Relaxed surfaces of ZnSnO3 (R-3)

Miller indices refer to the conventional cell with roughly a = 5.3 Å, c = 14.1 Å. A slab's termination, or an adsorbate's site, needn't be the most stable one. Unless it was free, the lattice is the bulk crystal's, which may come from another functional.

A (0001) slab (18 O, 6 Sn and 6 Zn atoms), relaxed in r2SCAN:
30
Lattice="5.2997 0 0 -2.6499 4.5897 0 0 0 27.4527" pbc="T T F"
Zn 0 0 7.709
O 1.874 0.06 7.89
O 4.311 1.593 7.89
O 1.765 2.936 7.89
Sn 0 3.06 8.866
Sn 2.65 1.53 9.138
O 0.863 1.664 10.173
O -1.64 3.011 10.173
O 0.778 4.505 10.173
Zn 0 0 10.965
Zn 0 3.06 11.842
O 1.597 0.024 12.588
O 4.48 1.371 12.588
O 1.872 3.194 12.588
Sn 2.65 1.53 13.467
Sn 0 0 13.986
O 3.47 0.159 14.865
O 1.052 1.506 14.865
O 3.428 2.925 14.865
Zn 0 3.06 15.61
Zn 2.65 1.53 16.488
O -0.778 1.615 17.28
O 1.64 3.109 17.28
O -0.863 4.456 17.28
Sn 0 0 18.314
Sn 0 3.06 18.586
O 0.775 1.47 19.562
O -1.765 3.183 19.562
O 0.989 4.526 19.562
Zn 2.65 1.53 19.743
